Relaxed structures from a DFT study of an N dangling bond (backed by three Ga) near the interface of Al2O3 on Al0.25Ga0.75N(0001)

They can include metastable forms and reference structures, such as a clean host or a free molecule. Learned potentials proposed many of the starting structures, and made any amorphous part.

A reaction's end (Al71Ga56H5N75O79, net moment 1 μB), relaxed in r2SCAN under constraints:
286
Lattice="11.4785 0 0 -0.4415 11.47 0 -0.3357 -0.4538 23.5157" pbc="T T T"
N 3.488 0.882 0.01
N 5.566 3.178 0.04
N 8.712 2.401 0.148
N 2.521 3.998 0.119
N 10.938 4.799 0.12
N 7.834 5.496 0.069
N 0.798 10.082 0.057
N 4.703 6.29 0.205
N 6.913 8.593 0.185
N 6.533 0.163 0.316
N 1.728 7.075 0.28
N 10.031 7.846 0.327
N 3.943 9.326 0.256
N 9.109 10.921 0.326
N 0.349 1.687 0.464
Al 5.171 1.457 0.726
Ga 2.199 2.182 0.735
Ga 7.336 3.721 0.687
Ga 10.445 3.024 0.766
Ga 4.315 4.465 0.768
Ga 1.212 5.249 0.809
Ga 9.557 6.005 0.815
Ga 6.531 6.764 0.782
Al 3.478 7.572 0.847
Ga 2.56 10.621 0.759
Ga 10.946 11.309 0.82
Al 8.28 0.72 0.881
Ga 0.347 8.345 0.853
Ga 8.656 9.093 0.901
Al 5.659 9.836 0.861
N 5.165 1.39 2.672
N 2.16 2.171 2.722
N 10.495 2.978 2.728
N 7.386 3.725 2.688
N 4.306 4.491 2.728
N 6.514 6.798 2.738
N 3.389 7.558 2.735
N 5.653 9.891 2.748
N 2.544 10.667 2.722
N 8.233 0.682 2.76
N 1.23 5.301 2.762
N 9.602 6.015 2.768
N 0.386 8.302 2.794
N 8.714 9.09 2.817
N 10.937 11.354 2.771
Al 6.496 0.182 3.341
Al 3.441 0.927 3.344
Ga 0.358 1.695 3.346
Ga 5.628 3.192 3.321
Ga 3.862 9.362 3.348
Ga 8.718 2.474 3.363
Ga 2.542 3.978 3.353
Ga 10.941 4.752 3.389
Ga 7.822 5.5 3.36
Ga 4.744 6.283 3.354
Al 1.675 7.042 3.377
Ga 10.06 7.808 3.385
Ga 6.942 8.577 3.407
Ga 0.805 10.107 3.404
Ga 9.15 10.888 3.401
N 6.516 0.177 5.242
N 3.402 0.892 5.259
N 0.307 1.72 5.311
N 8.776 2.474 5.32
N 5.639 3.212 5.28
N 2.538 3.976 5.304
N 10.922 4.706 5.347
N 7.805 5.542 5.314
N 4.79 6.313 5.311
N 1.659 7.033 5.275
N 10.029 7.837 5.336
N 3.834 9.384 5.3
N 0.823 10.122 5.349
N 6.984 8.559 5.358
N 9.164 10.836 5.352
Ga 8.278 0.678 5.93
Ga 5.172 1.427 5.904
Ga 2.093 2.188 5.944
Al 10.5 2.955 5.948
Ga 7.409 3.732 5.92
Ga 4.316 4.505 5.893
Ga 9.599 6.025 5.923
Al 6.525 6.804 5.911
Ga 3.424 7.579 5.916
Ga 0.342 8.323 5.94
Al 8.729 9.083 5.934
Ga 5.628 9.866 5.915
Al 2.548 10.628 5.929
Ga 11.385 -0.083 5.96
Ga 1.218 5.254 5.955
N 4.269 4.494 7.833
N 6.532 6.806 7.798
N 8.751 9.096 7.829
N 2.566 10.604 7.828
N -0.06 -0.053 7.919
N 8.283 0.704 7.888
N 5.159 1.444 7.855
N 2.057 2.225 7.923
N 10.497 2.902 7.86
N 7.438 3.698 7.874
N 1.25 5.224 7.93
N 9.615 6.011 7.865
N 3.431 7.622 7.869
N 0.345 8.313 7.888
N 5.583 9.874 7.863
Ga 5.627 3.234 8.441
Ga 4.757 6.298 8.414
Ga 6.96 8.616 8.442
Ga 6.501 0.19 8.503
Ga 3.394 0.92 8.511
Al 0.33 1.687 8.542
Al 8.748 2.446 8.465
Al 2.572 3.967 8.479
Ga 10.905 4.717 8.506
Ga 7.838 5.522 8.47
Ga 1.678 7.051 8.508
Ga 10.056 7.791 8.508
Al 3.855 9.376 8.472
Ga 0.806 10.093 8.536
Ga 9.193 10.883 8.501
N 8.778 2.464 10.35
N 4.767 6.278 10.333
N 5.605 3.269 10.377
N 2.655 3.978 10.389
N 7.812 5.535 10.419
N 6.937 8.696 10.376
N 3.855 9.413 10.368
N 9.214 10.883 10.448
N 6.461 0.204 10.465
N 3.368 0.888 10.481
N 0.304 1.681 10.493
N 10.876 4.695 10.478
N 1.693 7.028 10.482
N 10.061 7.758 10.455
N 0.85 10.044 10.501
Ga 7.407 3.713 10.918
Ga 1.236 5.199 10.887
Ga 5.125 1.512 11.029
Al 10.46 2.929 11.046
Al 4.384 4.561 10.985
Ga 6.503 6.863 10.959
Ga 3.495 7.597 10.974
Ga 8.747 9.106 11
Al 5.595 9.907 10.99
Ga 8.28 0.682 11.068
Ga 2.085 2.228 11.065
Ga 0.339 8.256 11.144
Al 2.553 10.597 11.111
Ga -0.06 -0.185 11.185
Ga 9.54 6.008 11.174
H 8.309 0.686 12.602
O 4.749 4.764 12.744
O 1.169 4.989 12.717
O 6.599 7.34 12.725
O 5.339 9.907 12.73
O 4.74 2.021 12.849
O 7.343 3.365 12.751
O 3.876 7.478 12.776
O 9.069 8.96 12.822
O 10.413 2.974 12.872
O 2.592 10.781 12.906
O 1.875 2.422 12.986
O 9.006 6.107 13.007
O 0.236 7.874 13.044
O -0.244 10.726 12.989
Al 5.696 3.387 13.623
Al 8.159 7.645 13.554
Al 8.769 2.851 13.748
Al 0.521 3.563 13.667
Al 5.323 8.292 13.695
Al 3.995 6.03 13.798
Al 0.842 6.373 13.78
Al 4.17 10.739 13.833
Al 10.576 9.189 13.947
Al 3.323 2.167 13.985
Al 1.146 11.152 14.182
O 8.699 1.283 14.626
O -0.36 5.349 14.592
O 2.412 6.166 14.647
O 5.558 0.399 14.817
O 4.147 3.545 14.835
Al 9.339 5.705 14.795
O 6.968 8.563 14.751
O 5.105 6.773 14.917
O 4.246 9.306 14.863
O 3.11 0.685 14.99
O 9.608 7.605 14.983
O 0.451 0.801 15.059
O 6.689 2.912 15.084
O 9.033 3.953 15.054
O 0.754 9.643 15.113
O 9.481 10.195 15.116
Al 10.177 0.448 15.26
Al 7.054 1.088 15.438
O 0.872 3.356 15.399
O 7.527 5.852 15.518
Al 8.006 9.548 15.841
Al 6.514 7.236 16.007
Al 7.501 4.139 16.176
Al -0.109 4.748 16.326
Al 4.523 0.755 16.354
Al 2.362 6.353 16.415
O 7.275 11.015 16.411
Al 0.568 1.929 16.553
Al 4.351 3.867 16.577
Al 4.036 9.032 16.554
O 2.525 8.099 16.725
O 10.324 1.285 16.783
O 9.75 5.702 16.814
Al 0.996 9.104 16.763
O 0.74 6.159 16.861
Al 9.653 7.485 16.905
O 6.157 1.344 17.04
O 7.989 8.172 16.975
O 3.82 2.27 17.12
O 5.931 4.426 17.22
O 5.317 7.95 17.218
O 3.267 5.114 17.284
O 10.81 8.794 17.296
O 3.962 10.662 17.297
O -0.197 3.418 17.544
O 8.489 3.711 17.66
Al 7.171 0.296 17.935
Al 9.617 2.397 17.946
O 1.53 1.311 17.986
O 1.573 9.795 18.348
Al 9.068 5.26 18.546
O 8.493 1.122 18.644
Al 3.257 2.229 18.796
O 9.722 7.144 18.859
Al 5.071 7.582 18.938
Al 5.884 4.548 19.041
Al 10.279 9.216 18.976
Al 1.537 -0.103 19.089
O 5.911 10.709 19.09
O 2.1 3.59 19.197
Al 2.925 5.218 19.238
O 8.683 10.029 19.195
Al 4.098 10.569 19.214
O -0.626 10.934 19.202
Al 0.268 3.401 19.331
O 4.646 5.92 19.294
O 1.68 6.556 19.347
O 3.746 8.731 19.26
O 3.419 0.527 19.467
O 10.558 2.085 19.483
O 4.777 3.197 19.521
O 10.624 4.867 19.47
Al 1.953 8.358 19.522
Al 9.846 0.407 19.565
O 7.519 5.129 19.567
Al -0.19 6.582 19.687
Al 7.115 9.601 19.718
O 6.497 8.009 19.8
O 0.126 8.433 19.953
O 1.213 11.031 20.982
O 6.694 2 21.214
O 0.55 3.634 21.196
O 3.047 5.037 21.168
O 4.002 10.516 21.195
O 9.235 0.52 21.271
O 3.386 2.2 21.424
Al 5.207 2.857 21.404
O 5.784 4.677 21.421
O 2.058 8.53 21.353
Al 3.201 0.363 21.539
O 8.923 3.77 21.47
Al 7.577 5.045 21.506
O 10.801 6.302 21.453
O 7.233 9.665 21.492
O 8.007 6.838 21.605
O 4.824 7.551 21.596
O 10.014 9.196 21.614
Al 0.484 9.473 21.62
H 0.378 0.939 21.729
Al 10.572 4.49 21.725
H 0.05 1.608 21.756
Al 8.313 2.037 21.764
Al 2.231 3.564 21.752
Al 6.617 7.989 21.752
Al 4.463 5.811 21.854
Al 3.67 8.909 21.905
Al 9.611 7.466 22.015
Al 8.739 10.397 22.021
H 6.224 -0.311 22.805
H 1.362 6.643 22.775

A reaction's end (Al71Ga56H5N75O79, net moment 1 μB), relaxed in r2SCAN:
286
Lattice="11.4785 0 0 -0.4415 11.47 0 -0.3357 -0.4538 23.5157" pbc="T T T"
N 3.49 0.882 0.019
N 5.578 3.176 0.047
N 2.526 3.995 0.122
N 10.942 4.794 0.125
N 7.838 5.494 0.071
N 0.796 10.077 0.07
N 0.352 1.678 0.201
N 8.72 2.397 0.154
N 4.705 6.288 0.207
N 6.916 8.593 0.188
N 6.532 0.162 0.319
N 1.73 7.075 0.283
N 10.033 7.839 0.333
N 3.944 9.325 0.258
N 9.11 10.92 0.331
Al 5.172 1.457 0.732
Ga 2.18 2.175 0.725
Ga 7.346 3.718 0.693
Ga 10.47 3.003 0.756
Ga 4.319 4.46 0.769
Ga 1.217 5.248 0.809
Ga 9.562 5.997 0.82
Ga 6.534 6.762 0.783
Al 3.481 7.57 0.849
Ga 2.561 10.618 0.762
Ga 10.953 11.332 0.809
Al 8.28 0.718 0.883
Ga 0.347 8.342 0.861
Ga 8.66 9.091 0.904
Al 5.66 9.835 0.864
N 5.165 1.39 2.676
N 2.147 2.165 2.701
N 10.509 2.966 2.709
N 7.392 3.724 2.693
N 4.309 4.487 2.73
N 6.516 6.796 2.739
N 3.39 7.556 2.737
N 2.545 10.665 2.724
N 8.234 0.681 2.762
N 1.233 5.3 2.762
N 9.604 6.01 2.772
N 0.387 8.301 2.8
N 8.718 9.088 2.821
N 5.654 9.89 2.75
N 10.943 11.367 2.752
Al 6.496 0.181 3.343
Al 3.437 0.929 3.338
Ga 5.632 3.191 3.323
Ga 2.542 3.972 3.346
Ga 0.36 1.694 3.356
Ga 8.729 2.472 3.358
Ga 10.944 4.743 3.384
Ga 7.824 5.499 3.363
Ga 4.745 6.28 3.355
Al 1.676 7.04 3.38
Ga 10.061 7.804 3.388
Ga 6.945 8.577 3.409
Ga 3.863 9.361 3.35
Ga 0.802 10.111 3.399
Ga 9.157 10.889 3.395
N 6.516 0.176 5.244
N 3.4 0.893 5.256
N 0.308 1.719 5.315
N 8.78 2.473 5.317
N 5.641 3.211 5.282
N 2.539 3.973 5.299
N 10.923 4.702 5.344
N 7.806 5.541 5.316
N 4.791 6.312 5.313
N 1.66 7.032 5.277
N 10.03 7.835 5.338
N 3.835 9.384 5.302
N 0.821 10.123 5.346
N 9.167 10.836 5.348
N 6.984 8.559 5.36
Ga 8.281 0.677 5.928
Ga 5.171 1.427 5.904
Ga 2.094 2.188 5.947
Ga 7.411 3.73 5.92
Ga 4.316 4.503 5.892
Ga 9.601 6.022 5.923
Al 6.526 6.803 5.912
Ga 3.425 7.578 5.918
Ga 0.343 8.323 5.939
Al 8.73 9.083 5.933
Ga 5.628 9.865 5.917
Al 2.547 10.629 5.927
Ga 11.385 -0.085 5.963
Al 10.501 2.954 5.95
Ga 1.218 5.251 5.953
N 4.268 4.493 7.833
N 6.532 6.805 7.8
N 8.751 9.095 7.829
N 2.565 10.605 7.827
N -0.06 -0.053 7.921
N 8.283 0.703 7.887
N 5.158 1.443 7.855
N 2.056 2.225 7.925
N 10.496 2.901 7.862
N 7.438 3.697 7.874
N 1.25 5.223 7.929
N 9.616 6.01 7.866
N 3.43 7.621 7.871
N 0.346 8.313 7.888
N 5.583 9.873 7.866
Ga 5.626 3.234 8.441
Ga 4.756 6.297 8.415
Ga 6.961 8.616 8.443
Ga 6.5 0.19 8.504
Ga 3.394 0.92 8.513
Al 0.329 1.686 8.544
Al 8.747 2.445 8.466
Al 2.571 3.967 8.48
Ga 10.905 4.717 8.508
Ga 7.838 5.521 8.47
Ga 1.677 7.051 8.509
Ga 10.056 7.791 8.509
Al 3.854 9.376 8.474
Ga 0.806 10.093 8.538
Ga 9.192 10.882 8.502
N 4.766 6.279 10.335
N 8.776 2.464 10.351
N 5.603 3.27 10.378
N 2.652 3.979 10.391
N 7.812 5.534 10.42
N 6.937 8.695 10.377
N 3.853 9.414 10.371
N 9.212 10.882 10.449
N 6.459 0.204 10.467
N 3.366 0.889 10.484
N 0.302 1.68 10.495
N 10.875 4.695 10.48
N 1.692 7.029 10.484
N 10.061 7.758 10.457
N 0.85 10.044 10.504
Ga 7.405 3.713 10.919
Ga 1.234 5.2 10.891
Ga 5.122 1.514 11.032
Al 10.457 2.928 11.047
Al 4.382 4.562 10.986
Ga 6.502 6.862 10.96
Ga 3.493 7.596 10.977
Ga 8.746 9.105 11.003
Al 5.595 9.905 10.991
Ga 8.278 0.681 11.068
Ga 2.083 2.229 11.066
Ga 0.339 8.257 11.147
Al 2.552 10.599 11.116
Ga -0.062 -0.185 11.186
Ga 9.54 6.008 11.177
H 8.309 0.684 12.602
O 4.743 4.767 12.746
O 1.165 4.994 12.722
O 6.598 7.335 12.728
O 5.341 9.899 12.732
O 7.337 3.367 12.753
O 3.872 7.475 12.781
O 9.065 8.957 12.826
O 4.732 2.029 12.852
O 10.407 2.977 12.873
O 2.593 10.787 12.913
O 1.869 2.428 12.986
O 9.006 6.105 13.01
O -0.245 10.722 12.988
O 0.234 7.878 13.051
Al 5.69 3.393 13.625
Al 8.157 7.641 13.558
Al 8.763 2.852 13.748
Al 0.514 3.566 13.669
Al 5.322 8.283 13.698
Al 3.986 6.027 13.805
Al 0.836 6.376 13.787
Al 4.172 10.727 13.83
Al 10.573 9.191 13.95
Al 3.315 2.176 13.988
Al 1.138 11.163 14.187
O 8.682 1.282 14.624
O -0.363 5.35 14.599
O 2.404 6.174 14.658
O 5.537 0.401 14.816
O 4.137 3.557 14.838
Al 9.336 5.703 14.8
O 6.965 8.556 14.756
O 5.101 6.767 14.921
O 4.244 9.301 14.868
O 3.086 0.706 15.003
O 0.426 0.813 15.039
O 9.605 7.602 14.989
O 6.677 2.915 15.088
O 9.027 3.95 15.057
O 0.751 9.661 15.127
O 9.473 10.194 15.118
Al 10.16 0.447 15.255
Al 7.037 1.088 15.436
O 0.867 3.359 15.401
O 7.525 5.851 15.521
Al 8.001 9.543 15.844
Al 6.509 7.231 16.013
Al 7.495 4.14 16.179
Al -0.112 4.742 16.334
Al 4.502 0.761 16.355
Al 2.351 6.36 16.427
O 7.26 11.01 16.409
Al 0.555 1.927 16.54
Al 4.347 3.876 16.582
Al 4.029 9.033 16.559
O 2.512 8.109 16.738
O 10.309 1.279 16.781
O 9.745 5.695 16.819
Al 0.992 9.129 16.78
O 0.734 6.149 16.88
Al 9.652 7.48 16.912
O 6.144 1.341 17.038
O 7.987 8.17 16.983
O 3.82 2.281 17.131
O 5.927 4.433 17.226
O 5.31 7.949 17.223
O 3.265 5.124 17.293
O 10.808 8.791 17.305
O 3.947 10.665 17.299
O -0.206 3.406 17.549
O 8.481 3.706 17.664
Al 7.154 0.29 17.932
O 1.527 1.301 17.944
Al 9.603 2.388 17.943
O 1.567 9.813 18.373
O 8.48 1.108 18.647
Al 9.072 5.252 18.555
Al 3.266 2.238 18.809
O 9.722 7.129 18.864
Al 5.065 7.582 18.945
Al 5.885 4.547 19.048
Al 10.277 9.215 18.983
Al 1.522 -0.068 19.101
O 5.896 10.706 19.09
O 2.1 3.592 19.205
Al 2.92 5.223 19.243
O 8.679 10.026 19.21
Al 4.079 10.569 19.216
O -0.632 10.933 19.204
Al 0.269 3.373 19.34
O 4.645 5.919 19.306
O 3.74 8.73 19.265
O 1.68 6.562 19.356
O 3.396 0.531 19.479
O 10.529 2.082 19.486
O 4.787 3.191 19.528
O 10.634 4.852 19.485
Al 1.944 8.365 19.529
Al 9.836 0.397 19.565
O 7.522 5.125 19.574
Al -0.188 6.575 19.692
Al 7.105 9.604 19.722
O 6.493 8.011 19.806
O 0.118 8.43 19.962
H 1.033 1.429 20.557
O 1.179 11.048 21.039
O 6.71 1.989 21.22
O 0.54 3.577 21.223
O 3.038 5.036 21.173
O 3.986 10.521 21.195
O 9.289 0.526 21.295
O 3.417 2.205 21.444
Al 5.224 2.851 21.418
O 5.785 4.673 21.427
O 2.05 8.548 21.356
O 8.925 3.769 21.477
Al 7.579 5.044 21.513
O 10.804 6.292 21.46
O 7.227 9.675 21.496
Al 3.195 0.373 21.555
O 8.005 6.839 21.608
O 4.819 7.552 21.599
O 10.01 9.187 21.626
Al 0.467 9.467 21.642
Al 10.576 4.477 21.73
Al 8.327 2.037 21.773
Al 2.236 3.553 21.753
Al 6.616 7.992 21.756
Al 4.46 5.808 21.854
Al 3.666 8.913 21.908
Al 9.612 7.454 22.023
Al 8.74 10.392 22.028
H 0.005 1.203 22.695
H 6.225 -0.31 22.809
H 1.361 6.644 22.778

A reaction's end (Al71Ga56H5N75O79, net moment 1 μB), relaxed in r2SCAN:
286
Lattice="11.4785 0 0 -0.4415 11.47 0 -0.3357 -0.4538 23.5157" pbc="T T T"
N 3.49 0.882 0.019
N 5.578 3.176 0.046
N 2.526 3.995 0.121
N 10.942 4.794 0.124
N 7.838 5.494 0.071
N 0.797 10.077 0.07
N 0.352 1.678 0.202
N 8.72 2.397 0.153
N 4.706 6.288 0.206
N 6.916 8.593 0.187
N 6.533 0.162 0.319
N 1.73 7.075 0.282
N 10.033 7.839 0.333
N 3.945 9.325 0.258
N 9.11 10.92 0.331
Al 5.172 1.457 0.731
Ga 2.18 2.175 0.724
Ga 7.346 3.719 0.692
Ga 10.471 3.003 0.754
Ga 4.319 4.46 0.769
Ga 1.217 5.248 0.808
Ga 9.562 5.997 0.819
Ga 6.534 6.762 0.783
Al 3.481 7.569 0.849
Ga 2.561 10.618 0.761
Ga 10.953 11.332 0.808
Al 8.28 0.718 0.882
Ga 0.348 8.342 0.861
Ga 8.661 9.091 0.904
Al 5.661 9.835 0.863
N 5.166 1.39 2.675
N 2.147 2.165 2.701
N 10.51 2.966 2.708
N 7.393 3.723 2.692
N 4.309 4.487 2.729
N 6.516 6.796 2.739
N 3.391 7.556 2.736
N 5.654 9.89 2.749
N 2.546 10.665 2.723
N 8.234 0.681 2.761
N 1.234 5.3 2.761
N 9.605 6.01 2.771
N 0.387 8.301 2.8
N 8.718 9.088 2.82
N 10.943 11.367 2.752
Al 6.497 0.181 3.343
Al 3.437 0.928 3.338
Ga 5.633 3.191 3.322
Ga 2.542 3.972 3.345
Ga 3.863 9.361 3.349
Ga 0.36 1.694 3.355
Ga 8.729 2.473 3.357
Ga 10.944 4.743 3.383
Ga 7.824 5.499 3.362
Ga 4.746 6.28 3.354
Al 1.677 7.04 3.379
Ga 10.062 7.804 3.387
Ga 6.945 8.577 3.408
Ga 0.803 10.111 3.398
Ga 9.158 10.889 3.394
N 6.517 0.176 5.243
N 3.401 0.893 5.255
N 0.309 1.719 5.314
N 8.78 2.473 5.316
N 5.641 3.211 5.281
N 2.539 3.973 5.298
N 10.923 4.702 5.343
N 7.806 5.541 5.316
N 4.791 6.312 5.312
N 1.661 7.032 5.277
N 10.03 7.835 5.337
N 3.835 9.384 5.301
N 0.822 10.123 5.345
N 9.168 10.836 5.348
N 6.985 8.559 5.359
Ga 8.281 0.677 5.927
Ga 5.171 1.426 5.903
Ga 2.094 2.188 5.946
Al 10.501 2.954 5.949
Ga 7.411 3.73 5.919
Ga 4.316 4.503 5.891
Ga 9.602 6.022 5.922
Al 6.526 6.803 5.912
Ga 3.425 7.578 5.917
Ga 0.343 8.323 5.939
Al 8.73 9.083 5.933
Ga 5.629 9.865 5.916
Al 2.547 10.629 5.926
Ga 11.385 -0.085 5.962
Ga 1.219 5.251 5.952
N 4.268 4.493 7.833
N 6.532 6.805 7.799
N 8.752 9.095 7.829
N 2.566 10.605 7.827
N -0.059 -0.053 7.921
N 8.284 0.703 7.887
N 5.158 1.443 7.854
N 2.057 2.225 7.925
N 10.497 2.901 7.861
N 7.438 3.697 7.873
N 1.25 5.223 7.928
N 9.616 6.01 7.865
N 3.431 7.621 7.87
N 0.346 8.313 7.888
N 5.583 9.873 7.865
Ga 5.627 3.234 8.44
Ga 4.757 6.297 8.415
Ga 6.961 8.616 8.442
Ga 6.5 0.19 8.504
Ga 3.394 0.92 8.512
Al 0.329 1.686 8.544
Al 8.748 2.445 8.466
Al 2.571 3.967 8.48
Ga 10.906 4.717 8.507
Ga 7.839 5.521 8.47
Ga 1.677 7.051 8.508
Ga 10.056 7.791 8.508
Al 3.854 9.376 8.473
Ga 0.807 10.093 8.537
Ga 9.193 10.882 8.502
N 4.766 6.278 10.334
N 8.776 2.464 10.351
N 5.603 3.27 10.377
N 2.653 3.979 10.39
N 7.812 5.534 10.419
N 6.937 8.695 10.377
N 3.854 9.414 10.371
N 9.213 10.881 10.448
N 6.459 0.204 10.467
N 3.367 0.889 10.483
N 0.302 1.68 10.494
N 10.876 4.695 10.48
N 1.692 7.029 10.483
N 10.061 7.758 10.456
N 0.85 10.044 10.503
Ga 7.405 3.713 10.918
Ga 1.235 5.2 10.891
Ga 5.123 1.514 11.032
Al 10.458 2.928 11.047
Al 4.383 4.562 10.985
Ga 6.502 6.862 10.96
Ga 3.494 7.596 10.976
Ga 8.746 9.105 11.002
Al 5.595 9.905 10.991
Ga 8.279 0.681 11.067
Ga 2.083 2.229 11.066
Ga 0.339 8.257 11.147
Al 2.552 10.599 11.115
Ga -0.061 -0.186 11.185
Ga 9.54 6.007 11.176
H 8.31 0.683 12.601
O 4.744 4.767 12.745
O 1.166 4.994 12.721
O 6.599 7.335 12.727
O 5.341 9.899 12.731
O 7.338 3.366 12.753
O 3.872 7.475 12.78
O 9.066 8.958 12.825
O 4.733 2.029 12.851
O 10.407 2.977 12.872
O 2.594 10.787 12.912
O 1.87 2.427 12.986
O 9.007 6.105 13.01
O 0.235 7.878 13.05
O -0.244 10.722 12.987
Al 5.691 3.393 13.624
Al 8.158 7.641 13.558
Al 8.763 2.852 13.748
Al 0.515 3.566 13.669
Al 5.323 8.283 13.697
Al 3.987 6.027 13.805
Al 0.837 6.375 13.786
Al 4.173 10.727 13.83
Al 10.573 9.191 13.949
Al 3.316 2.175 13.988
Al 1.139 11.163 14.186
O 8.683 1.283 14.624
O -0.362 5.35 14.598
O 2.404 6.174 14.657
O 5.539 0.4 14.816
O 4.138 3.556 14.838
Al 9.337 5.703 14.8
O 6.965 8.557 14.755
O 5.102 6.768 14.92
O 4.245 9.301 14.867
O 3.088 0.705 15.002
O 0.428 0.813 15.04
O 9.605 7.602 14.989
O 6.678 2.915 15.087
O 9.027 3.95 15.056
O 0.752 9.66 15.126
O 9.474 10.194 15.117
Al 10.161 0.448 15.255
Al 7.038 1.088 15.436
O 0.867 3.359 15.401
O 7.525 5.851 15.52
Al 8.002 9.543 15.844
Al 6.51 7.232 16.012
Al 7.495 4.14 16.179
Al -0.112 4.742 16.333
Al 4.503 0.76 16.355
Al 2.352 6.36 16.426
O 7.262 11.01 16.408
Al 0.556 1.928 16.541
Al 4.347 3.876 16.582
Al 4.03 9.033 16.558
O 2.513 8.109 16.737
O 10.31 1.279 16.781
O 9.746 5.695 16.817
Al 0.992 9.129 16.779
O 0.735 6.15 16.879
Al 9.652 7.479 16.912
O 6.146 1.341 17.038
O 7.987 8.17 16.982
O 3.82 2.28 17.13
O 5.928 4.433 17.225
O 5.31 7.949 17.223
O 3.265 5.124 17.292
O 10.808 8.792 17.305
O 3.948 10.665 17.299
O -0.205 3.407 17.549
O 8.482 3.707 17.664
Al 7.155 0.29 17.932
O 1.528 1.302 17.946
Al 9.604 2.389 17.943
O 1.567 9.812 18.372
O 8.48 1.109 18.647
Al 9.073 5.253 18.554
Al 3.265 2.238 18.808
O 9.722 7.128 18.863
Al 5.066 7.582 18.944
Al 5.886 4.546 19.048
Al 10.279 9.217 18.982
Al 1.524 -0.069 19.102
O 5.897 10.706 19.09
O 2.1 3.592 19.204
Al 2.92 5.223 19.243
O 8.681 10.026 19.209
Al 4.08 10.569 19.216
O -0.631 10.935 19.203
Al 0.269 3.374 19.34
O 4.646 5.919 19.306
O 3.74 8.73 19.264
O 1.68 6.562 19.356
O 3.397 0.53 19.479
O 10.528 2.083 19.486
O 4.787 3.191 19.527
O 10.635 4.852 19.485
Al 1.944 8.365 19.528
Al 9.837 0.398 19.564
O 7.522 5.125 19.573
Al -0.188 6.575 19.691
Al 7.106 9.603 19.721
O 6.494 8.01 19.805
O 0.118 8.43 19.961
H 1.025 1.432 20.556
O 1.179 11.047 21.039
O 6.71 1.989 21.219
O 0.541 3.579 21.223
O 3.039 5.036 21.172
O 3.987 10.52 21.194
O 9.29 0.527 21.294
O 3.418 2.205 21.443
Al 5.224 2.85 21.417
O 5.786 4.673 21.425
O 2.05 8.547 21.356
O 8.925 3.769 21.476
Al 7.579 5.044 21.513
O 10.804 6.293 21.459
O 7.228 9.675 21.495
Al 3.195 0.372 21.555
O 8.006 6.839 21.607
O 4.82 7.552 21.599
O 10.011 9.187 21.625
Al 0.468 9.467 21.642
Al 10.575 4.478 21.728
Al 8.328 2.037 21.772
Al 2.237 3.553 21.753
Al 6.616 7.992 21.755
Al 4.461 5.808 21.853
Al 3.666 8.912 21.908
Al 9.612 7.455 22.022
Al 8.741 10.393 22.027
H 0.005 1.202 22.696
H 6.226 -0.311 22.808
H 1.362 6.644 22.777
